Relaxed surfaces of YZr11N16 (Pm)

Miller indices refer to the conventional cell with roughly a = 9.9 Å, b = 3.3 Å, c = 10.9 Å, beta = 90.2°. A slab's termination, or an adsorbate's site, needn't be the most stable one. Unless it was free, the lattice is the bulk crystal's, which may come from another functional.

A (101) slab (32 N, 2 Y and 22 Zr atoms), relaxed in r2SCAN with the first 24 atoms held:
56
Lattice="3.2936 0 0 0 14.6861 0 0 0 30.5053" pbc="T T F"
N 0 4.971 12.277
Zr 0 7.01 12.55
N 0 11.858 12.603
Zr 1.647 3.975 13.121
N 0 9.1 13.592
N 1.647 1.865 13.81
Zr 0 0.567 13.891
N 1.647 6.575 14.144
N 1.647 13.631 14.373
Zr 0 12.013 14.698
Zr 1.647 8.814 14.879
N 0 3.883 14.971
N 1.647 10.823 15.534
Zr 0 5.876 15.713
Zr 1.647 2.752 15.942
N 0 1.152 16.244
N 0 8.102 16.466
Zr 1.647 14.186 16.721
N 0 12.92 16.816
N 1.647 5.493 16.986
Y 0 10.658 17.473
N 1.647 2.831 18.042
Zr 1.647 7.67 18.055
N 1.647 9.615 18.547
N 0 11.924 7.855
Zr 1.647 10.842 8.681
Zr 0 13.84 8.663
N 0 9.248 9.043
N 0 1.238 9.252
N 0 6.324 9.411
Zr 1.647 7.619 9.449
N 1.647 13.535 9.768
Y 0 4.181 10.161
Zr 1.647 1.126 10.632
N 1.647 10.967 10.737
N 1.647 3.127 11.1
N 1.647 8.05 11.471
Zr 0 9.947 11.535
Zr 1.647 12.908 11.868
N 0 14.658 11.867
N 1.647 0.016 18.804
Zr 0 1.774 18.781
Zr 1.647 4.744 19.087
N 0 6.652 19.158
N 0 3.752 19.909
N 0 11.461 19.913
Zr 0 13.577 20.157
Zr 1.647 10.338 20.423
N 0 1.211 20.893
Zr 0 7.099 21.187
N 1.647 8.461 21.304
N 1.647 13.596 21.492
N 1.647 5.541 21.591
Zr 1.647 0.967 22.018
Zr 0 3.925 21.966
N 1.647 2.877 22.806

A (101) slab (32 N, 2 Y and 22 Zr atoms), relaxed in r2SCAN with the first 25 atoms held:
56
Lattice="3.2936 0 0 0 14.6861 0 0 0 30.4474" pbc="T T F"
N 0 3.883 11.9
N 1.647 10.823 12.463
Zr 0 5.876 12.642
Zr 1.647 2.752 12.871
N 0 1.152 13.173
N 0 8.102 13.395
N 0 12.92 13.745
Zr 1.647 14.186 13.65
N 1.647 5.493 13.914
Y 0 10.658 14.402
N 1.647 2.831 14.971
Zr 1.647 7.67 14.984
N 1.647 9.615 15.476
N 1.647 14.667 15.732
Zr 0 1.838 15.81
Zr 1.647 4.762 16
N 0 6.602 16.069
N 0 11.567 16.527
Zr 0 13.606 16.801
N 0 3.768 16.853
Zr 1.647 10.571 17.372
N 0 1.009 17.842
Zr 0 7.163 18.141
N 1.647 8.461 18.061
N 1.647 13.17 18.394
N 1.647 10.939 7.684
Zr 0 9.905 8.422
N 1.647 8.026 8.484
Zr 1.647 12.731 8.813
N 0 14.144 8.839
N 0 4.85 9.127
Zr 0 6.934 9.426
N 0 11.63 9.686
Zr 1.647 4.112 10.124
N 0 8.973 10.504
Zr 0 0.589 10.615
N 1.647 1.934 10.574
N 1.647 6.429 11.071
N 1.647 13.654 11.338
Zr 0 12.088 11.688
Zr 1.647 8.83 11.78
N 1.647 5.568 18.764
Zr 0 3.796 18.941
Zr 1.647 0.709 19.005
N 0 10.42 19.302
N 1.647 2.73 19.789
Zr 0 12.402 19.991
Zr 1.647 9.191 20.063
N 0 7.733 20.501
N 0 0.107 20.735
Zr 1.647 5.969 20.816
N 0 4.821 21.269
N 1.647 12.325 21.296
Y 0 2.513 21.855
Zr 1.647 14.368 21.997
N 1.647 1.47 22.858

A (100) slab (32 N, 2 Y and 22 Zr atoms), relaxed in r2SCAN with the first 28 atoms held:
56
Lattice="3.2936 0 0 0 10.9112 0 0 0 34.1193" pbc="T T F"
N 1.647 10.757 12.555
Y 0 6.472 12.858
N 1.647 4.978 12.955
Zr 0 1.372 13.286
N 0 8.59 13.889
N 1.647 2.389 14.097
Zr 1.647 9.593 14.668
Zr 1.647 4.415 15.002
N 0 5.721 15.044
N 0 0.227 15.423
Zr 1.647 1.616 16.272
N 0 3.106 16.312
N 1.647 8.553 16.535
Zr 0 7.049 16.615
N 1.647 5.657 17.504
Zr 0 9.878 17.838
N 1.647 0.265 17.883
Zr 0 4.087 18.199
N 0 7.9 18.789
N 1.647 2.948 18.886
Zr 1.647 6.824 19.552
Zr 1.647 1.007 19.941
N 0 10.608 19.907
N 0 5.232 20.251
Zr 1.647 3.845 21.139
N 0 2.324 21.227
N 1.647 7.875 21.386
Zr 0 9.318 21.565
N 1.647 5.441 7.895
N 1.647 0.167 7.976
Zr 0 9.959 8.207
Zr 0 4.24 8.476
N 0 7.99 8.874
N 1.647 2.974 9.088
Zr 1.647 6.891 9.511
Zr 1.647 1.076 10.06
N 0 10.686 10.111
N 0 5.205 10.374
Zr 1.647 3.868 11.297
N 0 2.346 11.375
N 1.647 7.882 11.503
Zr 0 9.307 11.711
N 1.647 10.69 22.451
Y 0 6.432 22.696
N 1.647 4.964 22.845
Zr 0 1.337 23.088
N 1.647 2.359 23.919
N 0 8.436 23.966
Zr 1.647 9.747 24.573
Zr 1.647 4.363 24.843
N 0 5.627 25.103
N 0 0.232 25.161
Zr 1.647 1.679 25.935
Zr 0 7.521 25.875
N 0 2.964 26.137
N 1.647 8.56 26.352

A (10-1) slab (32 N, 2 Y and 22 Zr atoms), relaxed in r2SCAN with the first 24 atoms held:
56
Lattice="3.2936 0 0 0 14.7187 0 0 0 30.5949" pbc="T T F"
N 0 10.51 12.215
N 0 3.522 12.636
Zr 0 8.442 12.583
Zr 1.647 11.46 13.118
N 1.647 13.609 13.634
N 0 6.427 13.699
Zr 0 0.196 13.886
N 1.647 8.93 14.159
N 1.647 1.828 14.421
Zr 0 3.457 14.692
Zr 1.647 6.65 14.949
N 0 11.578 14.955
N 1.647 4.628 15.64
Zr 0 9.574 15.724
Zr 1.647 12.766 15.908
N 0 14.391 16.176
N 0 7.293 16.544
Zr 1.647 1.323 16.723
N 0 2.633 16.877
N 1.647 9.786 17.007
Zr 0 4.739 17.495
N 1.647 12.474 17.892
Zr 1.647 7.755 18.105
N 1.647 5.674 18.397
N 0 3.544 7.831
Zr 0 1.626 8.616
Zr 1.647 4.694 8.592
N 0 6.376 8.96
N 0 14.243 9.233
Zr 1.647 7.911 9.418
N 0 9.331 9.39
N 1.647 1.797 9.741
Zr 0 11.181 10.259
N 1.647 4.344 10.565
Zr 1.647 14.337 10.584
N 1.647 12.21 10.917
N 1.647 7.544 11.439
Y 0 5.536 11.478
N 0 0.772 11.836
Zr 1.647 2.532 11.812
N 1.647 0.855 18.784
Y 0 13.691 18.758
Zr 1.647 10.7 19.066
N 0 8.767 19.176
N 0 3.972 19.708
N 0 11.63 19.947
Zr 0 1.848 20.129
Zr 1.647 5.014 20.347
N 0 14.353 20.981
N 1.647 6.911 21.121
Zr 0 8.34 21.183
N 1.647 1.936 21.479
N 1.647 9.826 21.664
Zr 0 11.517 21.988
Zr 1.647 14.563 22.091
N 1.647 12.591 22.782

A (30-2) slab (64 N, 4 Y and 44 Zr atoms), relaxed in r2SCAN with the first 46 atoms held:
112
Lattice="3.2936 0 0 0 38.2465 0 0 0 26.5181" pbc="T T F"
Y 0 15.464 11.298
N 0 1.241 11.371
Zr 1.647 37.841 11.418
N 0 4.28 11.494
Zr 1.647 2.965 11.593
Zr 1.647 31.654 11.645
Zr 0 6.465 11.698
Zr 1.647 9.543 11.721
Zr 1.647 21.578 11.74
Zr 0 18.513 11.792
N 1.647 23.786 11.836
Zr 0 25.115 11.834
Zr 0 34.672 11.847
N 1.647 26.819 12.048
Zr 0 28.47 12.003
Zr 1.647 12.597 12.075
N 1.647 7.555 12.406
N 0 10.8 12.523
N 1.647 29.801 12.71
N 0 13.694 12.784
N 0 32.589 13.089
N 1.647 35.125 13.066
N 1.647 19.293 13.246
N 0 16.748 13.273
N 1.647 37.933 13.422
N 0 22.045 13.521
N 1.647 2.921 13.706
N 0 6.025 13.847
Y 0 1.016 14.109
Zr 1.647 23.393 14.229
N 0 25.039 14.183
N 0 28.079 14.305
Zr 1.647 26.764 14.404
Zr 1.647 17.206 14.457
Zr 0 30.264 14.509
Zr 1.647 33.342 14.532
Zr 0 4.065 14.603
Zr 1.647 7.131 14.552
N 1.647 9.338 14.648
Zr 0 10.668 14.646
Zr 0 20.224 14.659
Zr 0 14.023 14.815
N 1.647 12.372 14.859
Zr 1.647 36.396 14.886
N 1.647 31.354 15.217
N 0 34.598 15.334
N 1.647 28.505 7.748
N 0 6.427 7.99
N 0 12.728 8.109
N 1.647 31.848 8.142
N 0 35.025 8.21
Y 0 29.939 8.322
N 0 18.709 8.377
Zr 1.647 14.001 8.596
N 0 15.762 8.604
Zr 1.647 7.426 8.786
Zr 1.647 17.281 8.75
Zr 0 20.609 8.887
N 1.647 21.908 8.911
Zr 0 32.999 8.919
N 1.647 0.042 9.019
Zr 1.647 35.866 9.067
Zr 0 1.293 9.204
N 1.647 3.083 9.186
Zr 0 4.68 9.217
Zr 0 11.004 9.192
Zr 1.647 27.252 9.17
N 0 25.087 9.43
Zr 1.647 23.869 9.49
N 0 8.813 10.001
N 0 28.182 9.97
N 1.647 5.954 10.117
N 1.647 11.317 10.288
N 0 31.23 10.437
N 1.647 33.894 10.4
N 1.647 14.106 10.59
N 1.647 17.437 10.801
N 0 36.547 10.781
N 0 20.547 10.945
N 1.647 15.316 15.425
N 0 37.552 15.639
N 1.647 5.213 15.847
N 1.647 20.616 15.834
N 0 18 15.873
N 0 7.735 16.121
N 1.647 23.423 16.161
N 0 2.835 16.46
N 1.647 26.555 16.615
N 0 29.861 16.566
Y 0 24.775 16.885
Zr 1.647 8.846 17.034
N 0 10.601 17.025
Zr 1.647 12.286 17.018
N 0 13.61 17.156
Zr 0 15.949 17.2
Zr 1.647 30.858 17.305
Zr 0 6.019 17.388
Zr 1.647 18.861 17.377
Zr 0 34.297 17.407
Zr 0 28.099 17.559
N 1.647 32.952 17.622
N 1.647 35.889 17.626
Zr 1.647 2.399 17.724
Zr 1.647 21.95 17.746
Zr 0 37.475 17.692
N 0 3.703 17.789
N 1.647 16.804 18.04
N 0 20.037 18.066
N 1.647 0.473 18.246
N 1.647 7.097 18.197
N 0 23.005 18.345
N 1.647 28.939 18.47

A (302) slab (64 N, 4 Y and 44 Zr atoms), relaxed in r2SCAN with the first 46 atoms held:
112
Lattice="3.2936 0 0 0 38.1713 0 0 0 26.5772" pbc="T T F"
N 1.647 8.656 11.203
N 0 5.461 11.389
Zr 0 10.463 11.635
N 0 21.735 11.735
N 0 24.709 11.733
Zr 1.647 26.337 11.743
Zr 1.647 16.345 11.944
Y 0 19.389 11.946
Zr 1.647 22.996 11.884
Zr 1.647 32.491 11.863
Zr 1.647 4.321 12.027
Zr 0 7.409 12.048
Zr 0 0.828 12.128
Zr 0 29.448 12.118
N 1.647 2.118 12.298
Zr 0 35.665 12.299
N 1.647 37.315 12.29
Zr 1.647 13.296 12.383
N 0 15.089 12.804
N 1.647 18.159 12.8
N 1.647 34.337 12.891
N 0 12.157 13.03
N 1.647 28.828 13.294
N 0 31.488 13.284
N 1.647 6.676 13.529
N 0 9.26 13.471
N 0 3.876 13.825
N 1.647 26.012 13.82
N 1.647 23.069 14.02
N 0 19.874 14.206
N 0 0.951 14.55
Zr 0 24.876 14.452
Zr 1.647 2.579 14.56
N 0 36.149 14.552
Zr 1.647 8.733 14.68
Zr 1.647 37.409 14.701
Zr 1.647 18.734 14.843
Zr 1.647 30.759 14.761
Y 0 33.803 14.763
Zr 0 5.69 14.935
Zr 0 15.242 14.945
Zr 0 21.823 14.865
Zr 0 11.907 15.116
N 1.647 13.557 15.107
N 1.647 16.531 15.115
Zr 1.647 27.71 15.2
N 0 2.841 8.007
N 1.647 16.197 8.288
N 0 19.383 8.333
N 1.647 35.456 8.28
N 0 13.083 8.439
N 0 29.139 8.513
N 1.647 32.385 8.477
Zr 0 34.293 8.808
N 0 7.303 8.876
Zr 1.647 2.11 8.958
N 0 10.231 9.041
Zr 1.647 11.893 8.972
Zr 1.647 18.136 9.016
Y 0 4.997 9.126
Zr 1.647 8.572 9.13
Zr 0 15.069 9.154
Zr 0 31.205 9.156
N 1.647 25.946 9.41
Zr 1.647 28.283 9.355
Zr 0 21.195 9.459
N 1.647 22.977 9.479
Zr 0 24.62 9.531
Zr 1.647 36.979 9.711
N 0 0.447 9.892
N 1.647 3.832 9.994
N 1.647 20.074 10.27
N 0 35.786 10.335
N 0 17.236 10.534
N 1.647 14.54 10.571
N 1.647 30.27 10.725
N 0 32.941 10.691
N 1.647 11.639 11.016
N 0 27.598 11.103
N 1.647 10.632 15.718
N 0 29.542 15.679
N 1.647 32.632 15.666
N 0 26.546 15.857
N 1.647 4.955 16.042
N 0 7.764 16.08
N 0 23.749 16.282
N 0 18.269 16.443
N 1.647 2.223 16.619
N 1.647 21.206 16.599
Zr 0 36.11 17.023
N 1.647 37.354 17.122
Zr 1.647 13.655 17.305
Zr 1.647 16.974 17.336
Zr 1.647 23.314 17.344
Zr 0 1.31 17.365
N 0 15.42 17.386
N 0 12.445 17.495
Zr 1.647 7.042 17.601
Y 0 9.973 17.615
Zr 1.647 32.832 17.647
N 0 34.155 17.619
Zr 0 19.723 17.789
Zr 0 29.515 17.751
Zr 0 26.261 17.899
N 1.647 27.966 17.871
Zr 1.647 3.992 17.994
N 1.647 30.884 18.141
N 0 5.648 18.246
N 1.647 8.825 18.441
N 1.647 25.045 18.449
N 1.647 18.752 18.58
N 0 2.752 18.677

A (201) slab (48 N, 3 Y and 33 Zr atoms), relaxed in r2SCAN with the first 39 atoms held:
84
Lattice="3.2936 0 0 0 23.9242 0 0 0 29.2683" pbc="T T F"
Zr 0 21.567 12.144
N 0 5.661 12.178
N 1.647 14.659 12.326
N 1.647 23.206 12.329
Zr 0 0.974 12.367
N 1.647 8.856 12.37
N 1.647 11.801 12.518
N 0 17.302 12.63
N 1.647 20.178 12.576
N 1.647 2.234 12.688
Zr 1.647 4.454 12.677
Zr 0 10.599 13.012
Zr 0 7.518 13.062
Zr 1.647 16.405 14.011
Zr 1.647 13.325 14.088
N 0 3.8 14.41
N 1.647 6.616 14.446
Y 0 19.427 14.371
N 0 21.781 14.438
N 0 12.117 14.596
N 0 9.189 14.693
N 0 15.055 14.717
Zr 1.647 23.016 14.735
N 0 0.811 14.786
Zr 1.647 2.426 14.988
N 1.647 18.105 15.074
Zr 0 5.471 15.726
Zr 1.647 8.523 15.831
Zr 0 11.624 16.639
N 0 19.642 16.673
N 1.647 4.717 16.821
N 1.647 13.264 16.824
Zr 0 14.955 16.861
N 1.647 22.837 16.864
N 1.647 1.859 17.012
N 0 7.36 17.124
N 1.647 10.236 17.07
N 1.647 16.216 17.182
Zr 1.647 18.435 17.171
N 0 15.643 7.555
Zr 0 7.934 7.822
N 1.647 9.567 7.918
N 1.647 18.836 7.92
N 1.647 21.81 7.995
N 1.647 6.596 8.09
N 1.647 12.517 8.052
Zr 0 11.243 8.161
Zr 1.647 14.691 8.31
Zr 0 20.532 8.45
Zr 0 17.538 8.469
Zr 1.647 23.061 9.526
Y 0 5.726 9.784
N 1.647 16.509 9.91
N 0 1.098 9.962
N 0 8.009 9.951
N 0 13.85 9.969
N 0 22.019 10.107
Zr 1.647 2.347 10.207
N 0 19.183 10.195
Zr 1.647 9.264 10.303
N 0 10.936 10.255
N 1.647 4.25 10.352
Zr 1.647 12.671 10.644
Zr 0 15.541 11.258
Zr 1.647 18.512 11.288
Zr 0 21.46 17.573
Zr 0 0.657 17.688
Zr 1.647 6.483 18.538
Zr 1.647 3.34 18.585
N 0 17.752 18.737
Y 0 9.405 18.893
N 1.647 20.518 18.893
N 0 5.076 19.034
N 0 11.854 18.997
Zr 1.647 13.118 19.02
N 0 2.178 19.113
N 0 14.78 19.268
N 0 23.03 19.267
Zr 1.647 16.43 19.454
N 1.647 8.174 19.583
Zr 1.647 22.022 20.321
Zr 0 19.103 20.421
N 1.647 17.941 20.927
N 0 21.082 21.297

A (20-1) slab (48 N, 3 Y and 33 Zr atoms), relaxed in r2SCAN with the first 40 atoms held:
84
Lattice="3.2936 0 0 0 23.9642 0 0 0 29.3774" pbc="T T F"
N 0 21.241 12.137
Zr 0 5.333 12.159
Zr 0 1.981 12.385
N 1.647 3.698 12.397
N 1.647 12.066 12.434
N 1.647 18.141 12.361
N 1.647 0.661 12.543
N 1.647 14.896 12.458
N 1.647 6.737 12.705
Zr 1.647 22.422 12.707
N 0 9.551 12.754
Y 0 16.298 12.985
Zr 0 19.383 13.117
Zr 1.647 10.467 14.099
Zr 1.647 13.541 14.093
Zr 0 7.408 14.437
N 0 23.094 14.421
N 0 5.214 14.491
N 1.647 20.329 14.47
N 0 2.181 14.726
Zr 1.647 3.92 14.744
N 0 11.809 14.748
N 0 14.714 14.668
N 0 17.805 14.795
Zr 1.647 0.551 14.966
N 1.647 8.574 15.012
Zr 0 21.419 15.764
Zr 1.647 18.398 15.917
N 0 7.223 16.624
Zr 0 15.279 16.646
N 1.647 4.123 16.848
N 1.647 0.878 16.945
Zr 0 11.927 16.872
N 1.647 13.644 16.884
N 1.647 22.012 16.921
N 1.647 10.607 17.03
Zr 1.647 8.403 17.193
N 1.647 16.683 17.192
N 0 19.497 17.241
Y 0 2.28 17.471
N 0 11.251 7.612
N 1.647 4.757 7.925
N 1.647 8.127 7.893
N 1.647 17.53 7.899
Zr 0 19.061 7.896
N 1.647 14.481 8.075
Zr 0 15.725 8.139
Y 0 6.239 8.285
N 1.647 20.482 8.326
Zr 1.647 12.16 8.379
Zr 0 9.319 8.536
Zr 1.647 3.738 9.534
Zr 0 21.146 9.912
N 0 1.717 10.029
N 1.647 10.398 9.962
N 0 13.037 10.013
N 0 19.017 9.998
N 0 4.784 10.179
N 0 16.082 10.209
Zr 1.647 0.508 10.253
N 0 7.773 10.265
N 1.647 22.511 10.322
Zr 1.647 17.673 10.354
Zr 1.647 14.248 10.592
Zr 0 11.317 11.338
Zr 1.647 8.385 11.352
Zr 0 5.43 17.603
Zr 1.647 20.409 18.617
Zr 1.647 23.51 18.64
N 0 9.177 18.705
Zr 0 17.472 18.823
N 1.647 6.48 18.884
Zr 1.647 13.842 19.041
N 0 0.644 19.137
N 0 15.162 19.053
N 0 12.169 19.229
N 0 21.683 19.19
N 0 4.027 19.345
Zr 1.647 10.484 19.42
N 1.647 18.456 19.53
Zr 1.647 4.975 20.345
Zr 0 7.885 20.42
N 1.647 9.053 20.917
N 0 5.924 21.33
